Relaxed structures: In0.8125Al0.125Ga0.0625As/In0.25Al0.75As0.6875Sb0.3125 on In0.875Al0.125As(001)

Each layer is strained to the substrate's lattice, and an alloy is one quasirandom cell.

Bulk In0.25Al0.75As0.6875Sb0.3125, strained in its (001) plane (12 Al, 11 As, 4 In and 5 Sb atoms), relaxed in r2SCAN+rVV10:
32
Lattice="8.5334 0 0 0 8.5334 0 0 0 11.5836" pbc="T T T"
Al 4.349 4.175 0.762
Al 8.416 4.282 0.838
Al 4.246 0.085 0.873
In 0.019 8.518 0.932
Sb 2.146 4.267 2.247
As 2.257 0.012 2.334
As 6.278 0.017 2.324
As 6.355 4.248 2.257
Al 6.33 6.399 3.631
Al 2.171 2.042 3.705
Al 6.352 2.133 3.656
Al 2.183 6.501 3.68
As 8.53 2.096 4.895
As 0.002 6.433 4.873
As 4.259 2.111 5.081
As 4.245 6.418 5.063
In 0.122 4.261 6.385
Al 4.167 4.271 6.359
In 0.013 0 6.483
Al 4.254 8.52 6.456
As 2.277 4.245 7.942
Sb 6.305 4.335 7.861
As 6.283 8.467 7.851
As 2.256 0.014 7.96
Al 2.204 6.39 9.266
Al 6.349 6.522 9.316
In 6.27 2.034 9.413
Al 2.289 2.136 9.355
Sb 0.005 6.351 10.772
Sb 0.093 2.187 10.851
Sb 4.272 6.433 10.924
As 4.172 2.098 10.993

A superlattice of the two layers (23 Al, 42 As, 1 Ga, 24 In and 6 Sb atoms), relaxed in r2SCAN:
96
Lattice="8.5334 0 0 0 8.5334 0 0 0 35.2918" pbc="T T T"
In 8.504 4.297 0.63
Al 4.294 4.288 0.686
In 4.317 8.526 0.675
In 8.472 8.511 0.658
As 2.122 0.013 2.131
As 2.22 4.264 2.056
As 6.312 4.373 2.157
As 6.4 8.437 2.276
In 2.142 6.388 3.628
Al 6.384 6.38 3.649
In 2.141 2.155 3.666
In 6.389 2.164 3.656
As 4.362 6.397 5.083
As 8.432 6.387 5.065
As 4.279 2.136 5.214
As 8.518 2.143 5.199
In 4.302 4.309 6.696
In 8.493 4.309 6.695
In 4.302 8.49 6.696
In 8.49 8.489 6.696
As 2.132 4.276 8.178
As 2.139 8.525 8.2
As 6.397 4.363 8.3
As 6.385 8.43 8.32
In 2.153 2.149 9.741
In 2.149 6.386 9.733
Ga 6.38 6.382 9.747
In 6.382 2.142 9.754
As 8.436 6.397 11.14
As 4.357 6.307 11.219
As 8.529 2.128 11.263
As 4.273 2.224 11.339
Al 4.299 4.302 12.708
In 8.493 4.305 12.743
In 4.287 8.493 12.739
In 8.502 8.487 12.744
As 2.247 4.295 14.111
As 6.274 4.37 14.222
As 6.393 8.423 14.319
As 2.128 8.513 14.254
In 6.364 2.148 15.69
In 2.17 2.182 15.713
Al 6.358 6.378 15.71
In 2.171 6.354 15.762
As 8.403 6.288 17.126
As 8.511 2.237 17.201
As 4.396 6.407 17.243
As 4.291 2.119 17.314
Al 4.388 4.275 18.573
Al 8.397 4.28 18.583
Al 4.307 8.518 18.631
In 8.494 8.512 18.61
Sb 2.138 4.281 19.987
As 2.237 8.516 20.011
As 6.38 4.265 20.068
As 6.294 8.528 20.12
Al 2.175 2.024 21.419
Al 6.354 2.131 21.435
Al 6.355 6.396 21.446
Al 2.166 6.505 21.439
As 0.014 2.09 22.666
As 0.017 6.434 22.692
As 4.245 2.102 22.849
As 4.233 6.42 22.842
Al 4.157 4.267 24.149
In 0.126 4.248 24.189
Al 4.248 8.519 24.25
In 0.02 0.008 24.288
Sb 6.298 4.331 25.672
As 6.278 8.471 25.658
As 2.262 0.017 25.772
As 2.28 4.242 25.758
Al 2.206 6.394 27.086
Al 6.343 6.527 27.139
In 6.266 2.028 27.245
Al 2.294 2.132 27.18
Sb 0.008 6.37 28.602
Sb 0.1 2.173 28.685
As 4.165 2.091 28.837
Sb 4.264 6.443 28.766
Al 4.343 4.175 30.186
Al 8.425 4.285 30.233
Al 4.232 0.089 30.332
In 0.042 8.52 30.393
As 6.371 4.249 31.647
Sb 2.133 4.267 31.679
As 6.277 0.024 31.768
As 2.267 0.023 31.863
Al 6.342 6.381 33.042
Al 6.369 2.162 33.083
Al 2.163 2.093 33.221
Al 2.185 6.463 33.175
As 8.499 6.42 34.336
As 8.489 2.124 34.41
As 4.313 2.246 34.533
As 4.298 6.3 34.503
